Relaxed point defects in Fe6Co5Si (Imm2)

Each is one defect in a periodic cell, named by the atoms that it adds and removes. Nearby atoms may have rearranged, and its site needn't be the most stable one. Unless it was free, the lattice is the bulk crystal's, which may come from another functional.

Cu in place of one Fe atom (Co40CuFe47Si8, net moment 197.6 μB), relaxed in r2SCAN:
96
Lattice="7.9819 0 -5.6457 -15.9638 0 0 0 11.9925 0" pbc="T T T"
Fe -3.992 0 -5.644
Fe 0 0 -5.643
Fe 3.992 0 -5.644
Fe -5.986 1.995 -5.645
Fe -1.998 1.99 -5.645
Fe 1.998 1.99 -5.645
Fe 5.986 1.995 -5.645
Fe 0 3.964 -5.63
Si -2.03 5.996 -5.626
Si 2.03 5.996 -5.626
Fe 0 8.028 -5.63
Fe -5.986 9.998 -5.645
Fe -1.998 10.003 -5.645
Fe 1.998 10.003 -5.645
Fe 5.986 9.998 -5.645
Co 0 5.996 -4.263
Fe -9.978 0 -4.232
Fe -5.986 0 -4.232
Fe -1.994 0 -4.232
Fe 1.994 0 -4.232
Co -7.982 2.006 -4.237
Co -3.991 2.008 -4.233
Co 0 2.005 -4.229
Co 3.991 2.008 -4.233
Co -5.986 3.998 -4.237
Co -1.998 3.998 -4.231
Co 1.998 3.998 -4.231
Co 5.986 3.998 -4.237
Co -7.982 5.996 -4.241
Co -4.002 5.996 -4.243
Co 4.002 5.996 -4.243
Co -5.986 7.994 -4.237
Co -1.998 7.995 -4.231
Co 1.998 7.995 -4.231
Co 5.986 7.994 -4.237
Co -7.982 9.986 -4.237
Co -3.991 9.985 -4.233
Co 0 9.987 -4.229
Co 3.991 9.985 -4.233
Si -7.982 0 -2.833
Si -3.991 0 -2.831
Si 0 0 -2.826
Si 3.991 0 -2.831
Fe -9.976 1.994 -2.828
Fe -5.988 1.994 -2.828
Fe -1.997 1.992 -2.825
Fe 1.997 1.992 -2.825
Fe -11.97 3.998 -2.82
Fe -7.982 3.998 -2.828
Fe -3.994 3.998 -2.82
Fe 0 4.001 -2.818
Fe -9.979 5.996 -2.827
Fe -5.985 5.996 -2.827
Fe -1.996 5.996 -2.82
Fe 1.996 5.996 -2.82
Fe -11.97 7.994 -2.82
Fe -7.982 7.995 -2.828
Fe -3.994 7.994 -2.82
Fe 0 7.991 -2.818
Fe -9.976 9.998 -2.828
Fe -5.988 9.998 -2.828
Fe -1.997 10 -2.825
Fe 1.997 10 -2.825
Co -9.978 0 -1.428
Co -5.986 0 -1.428
Co -1.998 0 -1.426
Co 1.998 0 -1.426
Co -11.97 1.999 -1.411
Co -7.982 1.993 -1.414
Co -3.994 1.999 -1.411
Co 0 1.997 -1.411
Co -13.967 3.988 -1.411
Co -9.963 3.997 -1.408
Co -6.001 3.997 -1.408
Co -1.997 3.988 -1.411
Fe -11.969 5.996 -1.409
Fe -3.995 5.996 -1.409
Fe 0 5.996 -1.411
Co -13.967 8.005 -1.411
Co -9.963 7.995 -1.408
Co -6.001 7.995 -1.408
Co -1.997 8.005 -1.411
Co -11.97 9.993 -1.411
Co -7.982 10 -1.414
Co -3.994 9.993 -1.411
Co 0 9.995 -1.411
Cu -7.982 5.996 -1.322
Fe 0 0 0
Fe -11.974 3.999 -0.003
Fe -3.99 3.999 -0.003
Fe 0 3.999 -0.006
Si -13.971 5.996 -0.011
Si -1.993 5.996 -0.011
Fe -11.974 7.993 -0.003
Fe -3.99 7.993 -0.003
Fe 0 7.993 -0.006

Cu in place of one Co atom (Co39CuFe48Si8, net moment 197.1 μB), relaxed in r2SCAN:
96
Lattice="7.9819 0 -5.6457 -15.9638 0 0 0 11.9925 0" pbc="T T T"
Fe -7.982 0.001 -5.643
Fe -3.989 0.002 -5.642
Fe 3.989 0.002 -5.642
Fe -5.986 1.997 -5.643
Fe -1.999 1.998 -5.637
Fe 1.999 1.998 -5.637
Fe 5.986 1.997 -5.643
Fe -5.985 9.998 -5.643
Fe -1.996 9.997 -5.639
Fe 1.996 9.997 -5.639
Fe 5.985 9.998 -5.643
Fe 0 11.978 -5.619
Fe -1.998 0 -4.227
Fe 1.998 0 -4.227
Co -7.982 2.009 -4.226
Co -3.989 2.012 -4.232
Co 0 2.009 -4.239
Co 3.989 2.012 -4.232
Co -5.985 4.004 -4.233
Co -1.995 4.002 -4.23
Co 1.995 4.002 -4.23
Co 5.985 4.004 -4.233
Co -7.982 6.001 -4.25
Co -3.99 5.999 -4.248
Co 0 5.998 -4.244
Co 3.99 5.999 -4.248
Co -9.977 7.995 -4.232
Co -5.987 7.995 -4.232
Co -1.996 7.994 -4.23
Co 1.996 7.994 -4.23
Co -7.982 9.977 -4.236
Co -3.992 9.984 -4.23
Co 0 9.979 -4.226
Co 3.992 9.984 -4.23
Fe -5.985 11.991 -4.233
Fe 5.985 11.991 -4.233
Si -7.982 11.956 -2.853
Si -3.992 0.002 -2.827
Si 0 0.001 -2.828
Si 3.992 0.002 -2.827
Fe -9.998 2.001 -2.836
Fe -5.966 2.001 -2.836
Fe -1.996 1.996 -2.823
Fe 1.996 1.996 -2.823
Fe -11.976 4.005 -2.82
Fe -7.982 4.009 -2.822
Fe -3.988 4.005 -2.82
Fe 0 4.002 -2.819
Fe -9.977 5.999 -2.819
Fe -5.987 5.999 -2.819
Fe -1.996 5.997 -2.818
Fe 1.996 5.997 -2.818
Fe -11.972 7.992 -2.819
Fe -7.982 7.99 -2.818
Fe -3.991 7.992 -2.819
Fe 0 7.99 -2.817
Fe -9.978 9.997 -2.824
Fe -5.986 9.997 -2.824
Fe -1.996 9.998 -2.823
Fe 1.996 9.998 -2.823
Cu -7.982 1.932 -1.454
Co -9.973 0.005 -1.423
Co -5.99 0.005 -1.423
Co -1.996 0.001 -1.424
Co 1.996 0.001 -1.424
Co -11.976 2.001 -1.407
Co -3.988 2.001 -1.407
Co 0 1.998 -1.408
Co -13.969 3.989 -1.408
Co -9.973 3.985 -1.409
Co -5.991 3.985 -1.409
Co -1.995 3.989 -1.408
Fe -11.971 5.997 -1.408
Fe -7.982 6 -1.408
Fe -3.993 5.997 -1.408
Fe 0 5.995 -1.408
Co -13.967 8.005 -1.408
Co -9.978 8.006 -1.407
Co -5.986 8.006 -1.407
Co -1.997 8.005 -1.408
Co -11.971 9.997 -1.408
Co -7.982 9.994 -1.407
Co -3.993 9.997 -1.408
Co 0 9.995 -1.408
Fe -11.973 4.005 -0.001
Fe -7.982 4.003 -0.003
Fe -3.991 4.005 -0.001
Fe 0 4.003 0
Si -13.968 5.998 -0.007
Si -9.975 5.997 -0.006
Si -5.989 5.997 -0.006
Si -1.996 5.998 -0.007
Fe -11.972 7.991 -0.002
Fe -7.982 7.989 0
Fe -3.991 7.991 -0.002
Fe 0 7.989 -0.004

Cu in place of one Si atom (Co40CuFe48Si7, net moment 199.1 μB), relaxed in r2SCAN:
96
Lattice="7.9819 0 -5.6457 -15.9638 0 0 0 11.9925 0" pbc="T T T"
Fe -7.979 0.001 -5.637
Fe -5.983 1.997 -5.641
Fe -1.992 1.998 -5.642
Fe 1.997 1.998 -5.641
Fe 5.988 1.997 -5.641
Fe 0.003 4.008 -5.643
Fe 0.003 7.986 -5.642
Fe -5.983 9.998 -5.642
Fe -1.992 9.998 -5.642
Fe 1.997 9.998 -5.641
Fe 5.987 9.998 -5.641
Co -7.979 2.031 -4.262
Co -7.979 9.964 -4.262
Fe -9.972 0.002 -4.233
Fe -5.986 0.001 -4.234
Fe -1.989 0.001 -4.23
Fe 1.994 0.001 -4.23
Co -3.992 2.01 -4.23
Co 0.002 2.009 -4.228
Co 3.997 2.01 -4.23
Co -9.976 4.005 -4.232
Co -5.982 4.005 -4.232
Co -1.995 4.001 -4.229
Co 2.001 4.001 -4.229
Co -7.979 5.997 -4.248
Co -3.989 5.998 -4.248
Co 0.003 5.997 -4.242
Co 3.994 5.998 -4.247
Co -9.976 7.99 -4.232
Co -5.982 7.991 -4.232
Co -1.995 7.995 -4.229
Co 2 7.995 -4.229
Co -3.992 9.986 -4.23
Co 0.002 9.986 -4.228
Co 3.997 9.986 -4.23
Cu -7.98 0 -2.797
Si -3.977 0.002 -2.831
Si 0.002 0.001 -2.827
Si 3.981 0.002 -2.831
Fe -9.958 1.993 -2.817
Fe -6 1.993 -2.818
Fe -1.994 1.995 -2.825
Fe 1.999 1.995 -2.824
Fe -11.967 4.002 -2.819
Fe -7.979 3.999 -2.821
Fe -3.991 4.002 -2.82
Fe 0.003 4.001 -2.82
Fe -9.973 5.998 -2.819
Fe -5.985 5.998 -2.819
Fe -1.995 5.998 -2.818
Fe 2 5.998 -2.818
Fe -11.967 7.994 -2.82
Fe -7.979 7.996 -2.821
Fe -3.992 7.994 -2.82
Fe 0.003 7.994 -2.82
Fe -9.957 10.002 -2.817
Fe -6.001 10.002 -2.818
Fe -1.994 10.001 -2.824
Fe 1.999 10.001 -2.824
Co -10.017 0.001 -1.406
Co -5.942 0.002 -1.406
Co -1.994 0.002 -1.42
Co 1.999 0.001 -1.42
Co -11.971 2.005 -1.409
Co -7.979 2.032 -1.382
Co -3.988 2.005 -1.409
Co 0.003 1.999 -1.414
Co -13.964 3.99 -1.41
Co -9.977 3.995 -1.407
Co -5.981 3.995 -1.407
Co -1.994 3.99 -1.41
Fe -11.97 5.998 -1.408
Fe -7.979 5.997 -1.41
Fe -3.989 5.998 -1.408
Fe 0.003 5.997 -1.414
Co -13.964 8.005 -1.411
Co -9.977 8.001 -1.407
Co -5.981 8.001 -1.407
Co -1.994 8.005 -1.411
Co -11.971 9.991 -1.409
Co -7.979 9.963 -1.382
Co -3.988 9.991 -1.409
Co 0.003 9.996 -1.414
Fe -11.96 0.001 -0.002
Fe -7.98 0.001 -0.022
Fe -4 0.001 -0.002
Fe -11.971 4.003 -0.001
Fe -3.988 4.003 -0.001
Fe 0.003 4.007 -0.006
Si -13.966 5.998 -0.009
Si -9.974 5.998 -0.004
Si -5.984 5.998 -0.004
Si -1.993 5.998 -0.009
Fe -11.971 7.993 -0.001
Fe -3.988 7.993 -0.001
Fe 0.003 7.989 -0.006
